Relaxed structures from a DFT study of gaseous GeCl2(OMe); name: dichloro(methoxo)germanium

They can include metastable forms and fragments. An ion may have rearranged or come apart. Learned potentials proposed many of the starting structures.

The neutral form of GeCl2(OMe) (1 C, 2 Cl, 1 Ge, 3 H and 1 O atoms, doublet), relaxed in ωB97X-D3(BJ):
8
pbc="F F F"
Ge -0.057 -1.409 0.674
Cl -0.636 -1.764 2.704
Cl 2.099 -1.299 0.558
C -0.254 0.918 -0.84
O -0.714 0.181 0.29
H -0.639 1.933 -0.736
H 0.838 0.952 -0.879
H -0.637 0.489 -1.771

The cation of GeCl2(OMe) (1 C, 2 Cl, 1 Ge, 3 H and 1 O atoms, charge +1, singlet), relaxed in ωB97X-D3(BJ):
8
pbc="F F F"
Ge -1.457 0.034 0.239
Cl -3.266 -0.607 -0.441
Cl -1.308 1.212 1.907
C 1.288 -0.102 -0.313
O -0.099 -0.445 -0.632
H 1.348 0.535 0.571
H 1.809 -1.042 -0.146
H 1.686 0.413 -1.185

The anion of GeCl2(OMe) (1 C, 2 Cl, 1 Ge, 3 H and 1 O atoms, charge -1, singlet), relaxed in ωB97X-D3(BJ):
8
pbc="F F F"
Ge -0.674 -1.721 0.37
Cl 0.235 -0.935 2.374
Cl 1.376 -2.055 -0.698
C -0.151 0.977 -0.408
O -1.057 -0.094 -0.363
H -0.645 1.834 -0.885
H 0.171 1.274 0.598
H 0.745 0.721 -0.988
